Relaxed structures from a DFT study of an O vacancy holding one H in amorphous Ga-Zn oxide (Ga:Zn = 5:1)

They can include metastable forms and reference structures, such as a clean host or a free molecule. Learned potentials proposed many of the starting structures, and made any amorphous part.

A periodic cell (Ga60HO101Zn12, charge +1), relaxed in r2SCAN:
174
Lattice="12.7802 0 0 0 12.7802 0 0 0 12.7802" pbc="T T T"
O 0.102 9.958 0.142
O 9.902 12.335 0.125
Ga 8.998 10.673 0.214
O 0.672 2.482 0.399
Ga 1.119 11.421 0.399
O 5.706 12.324 0.443
O 3.462 1.575 0.531
O 10.958 4.58 0.511
Ga 0.391 8.16 0.453
Ga 4.96 8.47 0.618
Zn 8.154 7.301 0.661
Ga 3.892 12.609 0.741
Ga 11.713 2.885 0.842
O 6.585 3.929 0.912
O 9.366 9.007 0.887
O 2.452 4.84 1.017
O 8.321 1.428 1.133
O 4.371 6.825 1.083
Zn 2.345 2.901 1.418
Ga 5.622 5.435 1.391
O 1.908 7.853 1.438
O 11.913 7.332 1.531
O 8.184 11.548 1.824
Ga 9.558 0.173 2.002
O 11.058 1.484 1.961
Ga 7.5 2.827 2.023
O 1.093 12.353 2.007
Ga 6.584 12.639 2.043
Ga 10.358 8.175 2.149
Ga 11.38 5.557 2.185
Ga 3.016 6.17 2.17
O 7.015 6.478 2.205
O 9.637 6.436 2.29
O 5.196 9.254 2.251
O 12.251 3.848 2.467
O 3.886 12.207 2.527
Ga 12.26 0.143 2.616
O 10.904 11.673 2.635
O 6.291 1.591 2.765
O 4.491 5.158 2.906
O 8.707 3.861 2.962
Ga 1.889 8.56 3.126
O 2.163 2.328 3.34
Ga 4.472 10.588 3.296
Ga 8.287 5.653 3.436
Zn 6.25 7.991 3.402
Zn 2.402 0.262 3.471
Zn 10.096 2.648 3.616
Zn 7.941 10.598 3.604
O 6.282 11.639 3.603
O 9.055 0.969 3.688
O 2.721 10.054 3.692
Ga 0.264 2.889 3.844
O 2.455 6.885 3.781
O 10.635 8.874 3.847
O 7.955 8.744 3.875
O 11.762 6.037 4.029
O 12.617 1.114 4.138
O 0.48 8.909 4.196
Ga 10.94 10.73 4.24
Ga 5.665 1.851 4.474
O 4.718 3.365 4.678
Ga 5.11 5.293 4.653
O 6.941 5.058 4.826
Ga 12.14 7.671 4.832
Ga 2.885 3.276 4.875
O 5.269 7.21 4.925
O 11.265 3.392 4.968
O 1.146 4.07 4.972
O 12.43 11.364 4.984
O 4.678 0.44 5.113
O 9.03 6.473 5.07
O 5.025 10.084 5.068
O 9.349 11.046 5.087
Ga 9.236 8.321 5.195
Zn 1.421 10.461 5.173
Ga 8.533 0.688 5.41
O 1.973 12.515 5.384
Ga 12.341 5.002 5.517
O 7.157 2.026 5.582
Ga 2.285 6.568 5.583
Ga 5.714 11.731 5.594
Ga 0.112 0.202 5.81
O 3.449 5.147 5.928
O 0.518 6.582 6.029
Ga 4.776 8.555 6.086
O 11.045 8.15 6.249
O 7.4 12.193 6.224
Ga 7.901 5.709 6.307
O 10.042 1.055 6.396
O 3.021 2.186 6.368
Ga 3.384 0.275 6.536
O 3.027 8.004 6.521
O 0.09 1.943 6.683
Ga 11.101 2.708 6.722
O 8.463 9.057 6.734
Ga 8.585 10.908 6.894
Ga 7.007 3.063 7.085
O 8.494 4.218 7.186
O 11.695 4.502 7.248
O 1.301 10.137 7.155
O 4.665 11.821 7.246
O 12.167 12.393 7.482
Ga 1.636 2.182 7.58
O 5.613 4.159 7.603
Ga 3.825 4.582 7.706
O 7.168 6.723 7.679
O 5.501 9.115 7.66
Ga 11.714 7.994 7.941
Ga 2.118 8.726 7.961
O 2.252 0.49 8.101
Ga 7.224 8.593 8.054
Ga 10.569 0.346 8.166
Ga 12.744 10.857 8.218
O 9.646 11.516 8.304
O 2.26 3.735 8.391
O 10.576 2.28 8.471
O 7.604 2.159 8.571
O 0.744 7.585 8.552
O 7.383 10.623 8.552
Ga 5.608 11.17 8.719
O 4.226 5.992 8.843
Ga 11.469 5.127 8.941
O 11.618 9.554 8.857
Ga 6.103 5.86 8.98
O 10.714 6.79 8.952
Zn 8.617 3.795 9.165
O 3.003 8.879 9.562
O 8.297 8.654 9.75
Ga 2.123 12.355 9.681
Ga 8.976 10.559 9.833
H 3.406 11.372 9.796
O 5.602 12.733 9.788
Ga 6.684 1.404 9.908
O 0.748 11.157 9.881
O 10.977 0.427 10.044
O 7.195 4.874 10.05
O 0.244 5.223 9.972
Ga 1.46 3.861 10.065
O 5.866 7.507 10.057
Ga 11.19 2.31 10.224
O 0.279 2.423 10.238
O 10.367 4.218 10.166
Ga 0.982 6.904 10.263
Zn 9.375 7.159 10.269
Ga 4.025 7.448 10.251
O 5.425 10.284 10.464
Zn 12.246 9.654 10.825
O 2.447 0.876 10.895
O 7.958 0.611 11.018
O 5.685 2.53 10.975
O 2.611 6.436 11.006
Ga 6.724 8.942 10.966
Ga 3.588 10.19 10.995
O 10.462 10.526 11.086
O 2.755 3.644 11.274
O 0.008 7.847 11.443
Zn 3.934 2.049 11.477
O 7.877 10.574 11.481
Zn 6.48 12.006 11.476
Ga 11.145 12.219 11.546
Ga 0.94 1.431 11.747
Ga 6.543 4.027 11.665
O 8.383 3.405 11.824
O 9.061 6.391 11.936
O 3.902 8.661 11.926
O 10.732 2.139 12.048
Ga 9.715 4.69 11.962
O 5.145 5.196 12.144
Ga 8.912 1.609 12.182
Ga 3.313 5.15 12.179
O 0.053 12.629 12.189
O 2.892 11.304 12.521
O 6.672 8.354 12.696

A periodic cell (Ga60HO101Zn12, charge +1), relaxed in HSE06:
174
Lattice="12.7802 0 0 0 12.7802 0 0 0 12.7802" pbc="T T T"
O 0.119 9.945 0.126
O 9.909 12.308 0.144
Ga 8.982 10.674 0.236
O 0.664 2.471 0.392
Ga 0.383 8.147 0.444
Ga 1.112 11.419 0.387
O 3.458 1.564 0.527
O 10.958 4.573 0.511
O 5.702 12.33 0.456
Zn 8.153 7.309 0.647
Ga 4.966 8.472 0.616
Ga 3.887 12.604 0.744
Ga 11.712 2.881 0.842
O 6.575 3.924 0.924
O 9.359 9.011 0.906
O 2.461 4.843 1.013
O 8.349 1.453 1.143
O 4.378 6.838 1.099
Zn 2.34 2.898 1.406
Ga 5.618 5.435 1.397
O 1.887 7.835 1.44
O 11.904 7.325 1.522
O 8.175 11.565 1.832
Ga 9.555 0.178 2.008
O 11.064 1.479 1.962
Ga 7.495 2.828 2.03
O 1.075 12.342 1.993
Ga 6.563 12.624 2.065
Ga 11.381 5.553 2.185
Ga 3.017 6.172 2.164
O 7.022 6.474 2.198
Ga 10.355 8.162 2.152
O 5.198 9.262 2.244
O 9.643 6.426 2.299
O 12.246 3.843 2.466
O 3.878 12.195 2.527
Ga 12.253 0.134 2.62
O 10.895 11.676 2.65
O 6.31 1.58 2.783
O 4.489 5.165 2.905
O 8.69 3.86 2.981
Ga 1.876 8.543 3.123
O 2.159 2.325 3.33
Ga 4.457 10.575 3.299
Ga 8.283 5.656 3.44
Zn 6.251 7.992 3.394
Zn 2.386 0.256 3.459
Zn 10.091 2.651 3.616
Zn 7.95 10.606 3.618
O 6.271 11.621 3.609
O 9.06 0.965 3.705
O 2.708 10.036 3.674
Ga 0.262 2.881 3.838
O 2.454 6.877 3.777
O 10.638 8.861 3.843
O 7.948 8.75 3.884
O 11.765 6.023 4.032
O 12.635 1.105 4.132
O 0.475 8.887 4.199
Ga 10.953 10.713 4.238
Ga 5.665 1.858 4.483
O 4.71 3.367 4.656
Ga 5.102 5.3 4.65
O 6.928 5.072 4.832
Ga 12.138 7.652 4.837
Ga 2.883 3.262 4.861
O 5.259 7.216 4.917
O 11.28 3.375 4.968
O 1.15 4.053 4.966
O 12.441 11.361 4.965
O 4.694 0.441 5.118
O 9.01 6.484 5.072
O 4.992 10.097 5.076
O 9.37 10.993 5.095
Ga 9.233 8.331 5.193
Zn 1.421 10.446 5.167
Ga 8.525 0.716 5.425
O 1.984 12.506 5.383
Ga 12.352 4.988 5.513
O 7.142 2.03 5.609
Ga 2.292 6.57 5.579
Ga 5.719 11.728 5.592
Ga 0.128 0.189 5.803
O 3.452 5.15 5.929
O 0.527 6.564 6.021
Ga 4.774 8.556 6.081
O 7.419 12.175 6.194
O 3.029 2.175 6.349
Ga 7.886 5.721 6.309
O 11.052 8.135 6.25
O 10.034 1.058 6.408
Ga 3.395 0.267 6.529
O 3.031 7.998 6.525
O 0.107 1.923 6.681
Ga 11.126 2.692 6.721
O 8.476 9.055 6.744
Ga 8.601 10.904 6.891
Ga 6.999 3.076 7.105
O 8.47 4.239 7.2
O 11.697 4.493 7.239
O 1.307 10.126 7.151
O 4.69 11.837 7.252
O 12.164 12.378 7.467
Ga 1.657 2.174 7.561
O 5.599 4.157 7.611
O 5.513 9.113 7.643
Ga 3.822 4.594 7.707
O 7.16 6.729 7.687
Ga 11.726 7.991 7.938
Ga 7.227 8.6 8.047
Ga 2.125 8.723 7.962
O 2.27 0.491 8.094
Ga 10.58 0.339 8.166
Ga 12.758 10.854 8.211
O 9.641 11.519 8.307
O 2.269 3.717 8.388
O 10.611 2.267 8.464
O 7.387 10.627 8.55
O 7.596 2.184 8.592
O 0.755 7.583 8.552
Ga 5.625 11.192 8.726
O 4.218 5.997 8.847
O 11.64 9.549 8.845
Ga 11.468 5.117 8.93
Ga 6.09 5.88 8.986
O 10.734 6.786 8.951
Zn 8.589 3.832 9.18
O 3.009 8.896 9.56
Ga 2.134 12.361 9.674
O 8.287 8.663 9.752
Ga 8.974 10.56 9.834
H 3.431 11.391 9.793
O 5.627 12.742 9.799
Ga 6.686 1.422 9.927
O 0.251 5.212 9.948
O 0.767 11.161 9.863
O 10.962 0.427 10.049
Ga 1.456 3.844 10.053
O 7.164 4.889 10.064
O 5.85 7.517 10.062
Ga 11.185 2.304 10.222
O 0.268 2.425 10.25
O 10.362 4.217 10.156
Ga 0.977 6.891 10.257
Zn 9.398 7.188 10.264
Ga 4.015 7.465 10.253
O 5.427 10.295 10.46
Zn 12.254 9.654 10.817
O 2.432 0.886 10.885
O 7.954 0.642 11.045
O 5.68 2.538 10.988
O 2.608 6.448 11.008
Ga 6.715 8.952 10.958
Ga 3.593 10.199 10.994
O 10.467 10.527 11.064
O 2.749 3.658 11.264
O 0.008 7.836 11.435
Zn 3.92 2.06 11.478
O 7.884 10.582 11.486
Zn 6.494 12.019 11.49
Ga 11.124 12.217 11.548
Ga 0.925 1.42 11.742
Ga 6.529 4.035 11.676
O 8.377 3.44 11.832
O 9.086 6.404 11.927
O 3.91 8.675 11.926
O 10.722 2.147 12.044
Ga 9.726 4.704 11.957
Ga 8.903 1.653 12.192
Ga 3.304 5.156 12.172
O 5.133 5.192 12.172
O 0.044 12.617 12.173
O 2.887 11.315 12.512
O 6.67 8.364 12.684

A periodic cell (Ga60O102Zn12), relaxed in r2SCAN:
174
Lattice="12.7802 0 0 0 12.7802 0 0 0 12.7802" pbc="T T T"
O 9.947 12.485 0.102
O 0.35 9.951 0.323
Ga 9.174 10.729 0.266
O 0.757 2.537 0.357
Ga 0.518 8.098 0.439
Ga 5.071 8.509 0.4
O 3.455 1.616 0.459
O 5.855 12.634 0.544
O 10.986 4.522 0.576
Zn 8.279 7.306 0.621
Ga 1.232 11.497 0.588
O 6.838 4.094 0.84
Ga 4.054 12.741 0.847
Ga 11.807 2.85 0.887
O 2.568 4.841 0.896
O 9.444 9.046 0.941
O 8.409 1.53 1.184
O 4.537 6.968 1.193
Ga 5.733 5.519 1.316
Zn 2.406 2.957 1.413
O 2.003 7.768 1.429
O 12.012 7.328 1.56
O 8.264 11.608 1.799
Ga 9.664 0.238 2.01
O 11.18 1.487 2.035
Ga 7.595 2.964 2.035
O 5.277 9.453 2.014
Ga 6.768 0.065 2.113
Ga 3.1 6.164 2.056
O 1.151 12.453 2.15
Ga 11.402 5.548 2.214
O 7.09 6.548 2.204
Ga 10.457 8.2 2.165
O 9.689 6.484 2.259
O 12.366 3.893 2.488
O 10.938 11.649 2.532
O 3.918 12.214 2.596
O 6.3 1.82 2.73
O 4.556 5.037 2.743
Ga 12.303 0.084 2.848
O 8.782 3.953 3.031
Ga 4.232 10.475 3.117
Zn 6.205 8.076 3.201
Ga 1.714 8.336 3.152
O 2.2 2.41 3.369
Ga 8.335 5.763 3.438
Zn 7.921 10.648 3.549
Zn 2.482 0.359 3.556
O 2.557 9.89 3.57
O 9.12 0.959 3.703
O 2.263 6.607 3.666
Zn 10.037 2.647 3.76
O 6.597 12.039 3.778
Ga 0.313 2.932 3.864
O 10.526 8.914 3.871
O 7.793 8.845 3.982
O 11.624 6.01 4.088
O 0.343 8.806 4.221
Ga 10.825 10.758 4.179
O 12.623 1.21 4.271
Ga 5.693 1.906 4.462
Ga 5.122 5.312 4.489
O 5.039 7.229 4.559
O 4.726 3.422 4.749
O 12.383 11.489 4.738
O 6.933 5.121 4.785
O 4.928 10.178 4.842
Ga 2.889 3.325 4.944
Ga 11.918 7.662 4.926
O 4.56 0.546 5.008
O 9.272 11.21 5.003
O 11.201 3.38 5.075
O 1.107 4.097 5.075
O 8.981 6.598 5.085
Zn 1.279 10.43 5.072
Ga 8.6 0.3 5.355
Ga 9.008 8.477 5.351
O 1.894 12.47 5.383
O 7.185 1.891 5.549
Ga 2.079 6.37 5.47
Ga 5.648 11.818 5.462
Ga 12.208 4.962 5.59
Ga 4.481 8.545 5.722
Ga 0.044 0.179 5.886
O 3.409 5.149 5.958
O 0.354 6.55 6.06
O 2.679 8.025 6.113
Ga 7.924 5.686 6.271
O 10.793 8.273 6.288
O 2.916 2.194 6.401
O 7.269 12.145 6.385
Ga 3.291 0.313 6.478
O 9.912 1.025 6.489
Ga 11.019 2.657 6.816
O 12.767 1.851 6.875
O 8.107 9.125 6.897
Ga 7.104 2.924 7.028
O 8.5 4.18 7.147
O 1.031 10.099 7.062
O 4.573 11.91 7.111
O 11.67 4.441 7.347
O 4.998 8.728 7.387
O 11.886 12.22 7.395
Ga 7.99 10.877 7.473
O 5.644 3.998 7.604
O 7.122 6.648 7.631
Ga 1.779 8.54 7.649
Ga 1.57 2.173 7.687
Ga 3.836 4.527 7.688
O 2.155 0.437 8.075
Ga 11.253 8.055 8.054
Ga 6.637 8.485 8.085
Ga 10.374 0.271 8.226
Ga 12.548 10.767 8.236
O 2.272 3.747 8.395
O 0.263 7.734 8.473
O 7.632 2.146 8.595
O 10.423 2.257 8.572
O 9.23 11.591 8.639
O 6.646 10.412 8.714
Ga 6.197 5.499 8.754
Ga 5.136 11.47 8.807
O 4.4 5.838 8.893
O 10.394 6.671 8.899
O 11.145 9.689 8.884
Ga 11.543 5.252 8.986
Zn 8.834 3.657 9.134
O 2.594 8.179 9.245
Ga 2.139 12.215 9.609
O 3.513 10.972 9.653
O 5.907 7.895 9.834
O 8.445 8.696 9.806
O 0.686 11.079 9.819
O 5.489 0.127 9.902
O 0.378 5.405 9.891
O 11.136 0.385 10.014
Ga 6.708 1.459 9.961
O 7.441 5.04 10.005
Ga 9.566 10.24 9.99
Ga 1.511 3.994 10.08
Zn 8.806 6.812 10.102
Ga 1.208 7.12 10.09
Ga 4.09 7.438 10.076
Ga 11.312 2.298 10.219
O 0.396 2.468 10.204
O 10.574 4.209 10.221
O 2.537 0.743 10.829
O 5.745 2.703 10.925
O 2.744 6.317 10.937
Ga 6.932 9.155 10.954
O 7.962 0.68 11.071
Zn 12.614 9.805 11.088
O 2.831 3.543 11.212
Zn 4.038 1.948 11.356
O 0.237 7.931 11.414
Ga 3.835 10.386 11.37
O 5.648 10.478 11.414
O 10.831 10.548 11.373
O 8.22 10.612 11.467
Zn 6.726 12.053 11.634
Ga 11.298 12.347 11.629
Ga 1.137 1.469 11.734
O 8.511 3.374 11.694
Ga 6.712 4.11 11.659
O 3.838 8.605 11.76
O 9.097 6.321 11.933
O 10.856 2.085 12.049
Ga 9.838 4.678 11.954
Ga 3.444 5.064 12.061
O 5.272 5.274 12.129
Ga 9.016 1.598 12.214
O 0.241 12.646 12.225
O 6.779 8.21 12.556
O 3.019 11.385 12.749

A periodic cell (Ga60HO101Zn12, net moment 1 μB), relaxed in r2SCAN:
174
Lattice="12.7802 0 0 0 12.7802 0 0 0 12.7802" pbc="T T T"
O 2.951 11.199 0.002
O 9.986 12.51 0.11
Ga 9.189 10.776 0.245
O 0.735 2.687 0.278
Ga 0.553 8.078 0.429
O 0.223 9.913 0.353
O 5.72 12.519 0.542
O 3.025 1.376 0.593
O 10.959 4.527 0.578
Zn 8.281 7.381 0.632
Ga 1.157 11.415 0.65
Ga 5.218 8.652 0.719
Ga 11.803 2.866 0.858
O 6.827 4.065 0.889
O 2.695 4.782 0.925
O 9.465 9.092 0.933
Ga 3.91 12.604 0.866
O 8.466 1.573 1.146
O 4.565 7.014 1.073
Ga 5.761 5.539 1.309
O 2.08 7.864 1.397
O 12.039 7.303 1.526
Zn 2.299 3.001 1.55
O 8.209 11.655 1.816
Ga 9.628 0.277 2.005
Ga 3.144 6.207 1.982
O 11.18 1.536 2.058
Ga 7.603 2.916 2.054
Ga 10.508 8.224 2.125
Ga 6.627 12.723 2.139
Ga 11.434 5.564 2.202
O 7.12 6.593 2.192
O 1.109 12.372 2.218
O 9.732 6.506 2.276
O 5.441 9.421 2.363
O 12.401 3.938 2.487
O 10.891 11.698 2.542
O 6.323 1.711 2.746
O 3.898 12.235 2.656
O 4.619 5.179 2.775
Ga 12.281 0.098 2.907
O 8.795 3.94 3.023
Ga 1.873 8.413 3.164
Ga 8.362 5.742 3.407
Ga 4.454 10.602 3.383
O 2.152 2.436 3.477
Zn 6.297 7.986 3.455
Zn 2.428 0.351 3.589
O 2.284 6.617 3.573
Zn 7.903 10.675 3.599
O 9.091 1.002 3.695
Zn 10.108 2.659 3.69
O 2.729 9.93 3.665
O 6.308 11.786 3.728
O 10.593 8.954 3.827
Ga 0.266 3.019 3.954
O 7.897 8.857 4.008
O 11.696 6.099 4.107
O 0.403 8.879 4.105
Ga 10.818 10.801 4.181
O 12.639 1.252 4.294
Ga 5.678 1.874 4.477
Ga 5.121 5.288 4.554
O 4.693 3.381 4.692
O 12.377 11.547 4.726
O 6.948 5.088 4.759
O 5.136 7.209 4.787
Ga 11.948 7.794 4.852
O 11.275 3.425 5.019
O 9.264 11.265 5.01
O 4.567 0.545 5.134
Ga 2.874 3.288 5.068
O 1.132 4.29 5.091
O 9.002 6.569 5.064
Zn 1.302 10.46 5.065
O 4.938 10.153 5.181
Ga 2.093 6.25 5.345
Ga 8.648 0.389 5.373
Ga 9.056 8.439 5.363
O 1.903 12.47 5.446
O 7.194 1.914 5.533
Ga 12.173 5.083 5.615
Ga 5.606 11.841 5.69
Ga 0.074 0.234 5.921
O 2.615 7.98 5.939
Ga 4.372 8.499 5.877
O 3.48 5.135 5.952
O 0.421 6.712 6.1
Ga 7.935 5.665 6.244
O 10.779 8.307 6.248
O 7.304 12.205 6.349
O 9.98 1.069 6.471
O 2.818 2.218 6.545
Ga 3.237 0.378 6.604
Ga 11.063 2.702 6.796
O 0.016 1.923 6.868
O 8.142 9.144 6.903
Ga 7.113 2.933 7.022
O 0.861 9.88 6.955
O 8.512 4.175 7.134
O 11.555 4.541 7.282
Ga 1.302 8.114 7.339
O 4.565 12.019 7.313
Ga 8.044 10.933 7.423
O 11.935 12.225 7.406
O 5.672 4.01 7.603
O 7.124 6.66 7.572
O 4.882 8.522 7.625
Ga 3.855 4.584 7.735
Ga 1.444 2.214 8.012
Ga 10.986 8.113 8.085
Ga 6.728 8.507 8.082
Ga 10.445 0.314 8.233
O 2.061 0.422 8.151
Ga 12.531 10.685 8.178
O 2.381 3.811 8.489
O 6.623 10.455 8.549
O 7.709 2.119 8.552
O 10.488 2.277 8.566
O 2.386 7.379 8.645
O 12.711 7.77 8.588
O 9.178 11.728 8.649
Ga 6.276 5.494 8.752
O 10.14 6.654 8.804
O 10.986 9.798 8.799
Ga 11.43 5.34 8.947
O 4.502 5.85 8.945
Ga 5.136 11.467 9.022
Zn 8.898 3.656 9.108
Ga 4.144 7.731 9.262
H 3.441 11.108 9.439
Ga 2.12 12.1 9.614
O 0.522 2.559 9.821
O 0.225 5.393 9.799
O 6.059 7.909 9.789
O 8.491 8.798 9.849
O 0.698 10.945 9.769
O 5.438 0.273 9.943
O 11.244 0.399 10.004
Ga 6.824 1.487 9.954
O 7.496 5.041 10.009
Ga 9.548 10.37 9.989
Zn 8.704 6.849 10.14
Ga 1.192 7.008 10.051
Ga 11.488 2.323 10.168
Ga 1.592 4.157 10.173
O 10.543 4.231 10.207
O 3.285 8.646 10.676
O 2.631 0.56 10.839
Zn 4.135 1.789 10.816
O 5.809 2.731 10.859
O 2.365 5.761 10.941
Ga 6.914 9.206 10.914
O 5.452 10.561 10.922
O 7.968 0.666 11.11
Zn 12.569 9.754 11.081
O 2.865 3.227 11.28
O 0.321 7.921 11.401
O 10.818 10.625 11.364
O 8.113 10.7 11.506
O 8.526 3.384 11.716
Ga 6.743 4.104 11.679
Zn 6.64 12.073 11.659
Ga 11.393 12.433 11.658
Ga 3.898 9.902 11.766
Ga 9.838 4.713 11.933
O 10.926 2.078 11.991
Ga 3.5 4.85 12.027
O 9.047 6.348 11.963
Ga 1.592 1.42 12.084
O 5.29 5.218 12.146
Ga 9.078 1.621 12.187
O 0.345 12.673 12.284
O 6.801 8.42 12.601

A periodic cell (Ga60HO101Zn12, net moment 1 μB), relaxed in HSE06:
174
Lattice="12.7802 0 0 0 12.7802 0 0 0 12.7802" pbc="T T T"
O 2.955 11.2 0.007
O 9.992 12.5 0.117
O 0.732 2.668 0.282
O 0.241 9.901 0.343
Ga 9.178 10.783 0.262
Ga 0.548 8.067 0.422
O 3.023 1.36 0.6
O 10.966 4.528 0.57
Zn 8.288 7.391 0.618
Ga 1.158 11.406 0.649
O 5.717 12.522 0.561
Ga 5.231 8.645 0.726
Ga 11.803 2.87 0.854
O 6.812 4.062 0.892
O 2.703 4.783 0.925
O 9.47 9.102 0.942
Ga 3.91 12.595 0.883
O 8.485 1.588 1.149
O 4.561 7.016 1.064
Ga 5.756 5.541 1.31
O 2.061 7.846 1.403
Zn 2.301 3 1.543
O 12.03 7.301 1.518
O 8.208 11.669 1.824
Ga 9.628 0.286 2.009
Ga 7.597 2.917 2.048
Ga 3.145 6.21 1.976
O 11.184 1.537 2.05
Ga 10.507 8.222 2.128
Ga 11.432 5.565 2.198
O 7.121 6.595 2.185
O 1.097 12.361 2.212
Ga 6.622 12.719 2.156
O 9.735 6.506 2.28
O 5.427 9.413 2.368
O 12.386 3.935 2.489
O 10.891 11.712 2.553
O 3.884 12.216 2.666
O 6.337 1.706 2.76
O 4.619 5.194 2.772
Ga 12.277 0.11 2.893
O 8.778 3.944 3.023
Ga 1.864 8.4 3.165
Ga 8.357 5.745 3.401
Ga 4.44 10.587 3.389
O 2.146 2.437 3.473
Zn 6.3 7.988 3.461
Zn 2.412 0.346 3.588
O 2.296 6.615 3.574
Zn 7.908 10.684 3.616
O 9.095 1.007 3.703
Zn 10.095 2.672 3.694
O 2.721 9.909 3.67
O 6.3 11.776 3.731
O 10.599 8.958 3.821
Ga 0.264 3.014 3.948
O 7.895 8.865 4.023
O 11.687 6.091 4.109
O 0.398 8.856 4.108
Ga 10.827 10.801 4.179
O 12.648 1.244 4.286
Ga 5.681 1.882 4.486
Ga 5.114 5.291 4.548
O 4.684 3.383 4.675
O 12.379 11.538 4.736
O 6.937 5.095 4.755
O 5.134 7.209 4.794
Ga 11.938 7.783 4.85
O 11.281 3.413 5.022
O 9.277 11.272 5.002
O 4.577 0.55 5.137
Ga 2.871 3.284 5.06
O 1.129 4.282 5.08
O 8.979 6.571 5.06
Zn 1.291 10.444 5.068
O 4.921 10.158 5.186
Ga 2.095 6.248 5.34
Ga 8.66 0.385 5.377
Ga 9.045 8.434 5.372
O 1.905 12.466 5.45
O 7.183 1.911 5.555
Ga 12.18 5.073 5.61
Ga 5.605 11.842 5.687
Ga 0.08 0.227 5.915
O 3.473 5.127 5.948
Ga 4.367 8.498 5.878
O 2.616 7.965 5.951
O 0.423 6.699 6.087
Ga 7.916 5.667 6.238
O 10.767 8.292 6.242
O 7.312 12.188 6.335
O 9.983 1.065 6.479
O 2.816 2.216 6.533
Ga 3.241 0.381 6.598
Ga 11.081 2.692 6.798
O 0.025 1.913 6.862
O 8.137 9.15 6.91
Ga 7.107 2.936 7.036
O 0.85 9.859 6.958
O 8.49 4.186 7.137
O 11.557 4.538 7.276
Ga 1.299 8.099 7.341
O 4.57 12.03 7.311
Ga 8.041 10.936 7.434
O 11.949 12.226 7.412
O 5.666 4.014 7.609
O 7.118 6.665 7.567
O 4.881 8.528 7.62
Ga 3.857 4.594 7.731
Ga 1.449 2.213 8.004
Ga 10.989 8.104 8.075
Ga 6.719 8.513 8.075
Ga 10.457 0.31 8.234
O 2.079 0.432 8.15
Ga 12.535 10.683 8.174
O 2.399 3.8 8.489
O 6.619 10.465 8.548
O 7.7 2.136 8.569
O 10.496 2.271 8.561
O 12.703 7.727 8.57
O 9.196 11.715 8.646
Ga 6.274 5.501 8.746
O 2.38 7.397 8.659
O 10.148 6.65 8.803
O 11.001 9.785 8.791
Ga 11.439 5.339 8.94
O 4.505 5.87 8.925
Ga 5.146 11.49 9.018
Zn 8.896 3.671 9.102
Ga 4.144 7.745 9.26
H 3.449 11.109 9.451
Ga 2.122 12.11 9.607
O 0.516 2.567 9.795
O 0.227 5.378 9.802
O 6.066 7.93 9.78
O 0.712 10.944 9.754
O 5.438 0.29 9.938
O 8.499 8.812 9.862
O 11.241 0.404 10.01
Ga 6.822 1.5 9.969
O 7.481 5.05 10.012
Ga 9.566 10.364 9.988
Zn 8.714 6.859 10.139
Ga 1.19 6.99 10.05
Ga 11.49 2.323 10.161
Ga 1.598 4.145 10.166
O 10.541 4.232 10.198
O 3.313 8.657 10.678
O 2.615 0.565 10.838
Zn 4.125 1.797 10.815
O 5.809 2.734 10.872
O 2.365 5.75 10.932
Ga 6.917 9.221 10.91
O 5.464 10.579 10.927
O 7.963 0.683 11.126
Zn 12.586 9.754 11.076
O 2.864 3.232 11.284
O 10.834 10.628 11.347
O 0.332 7.916 11.395
O 8.12 10.707 11.519
O 8.523 3.402 11.726
Ga 6.737 4.11 11.681
Ga 3.904 9.93 11.746
Zn 6.648 12.081 11.678
Ga 11.385 12.429 11.658
Ga 9.846 4.717 11.926
O 10.92 2.088 11.984
Ga 3.496 4.852 12.026
O 9.064 6.352 11.958
Ga 1.589 1.391 12.107
Ga 9.077 1.642 12.19
O 5.285 5.214 12.154
O 0.338 12.659 12.288
O 6.801 8.429 12.593
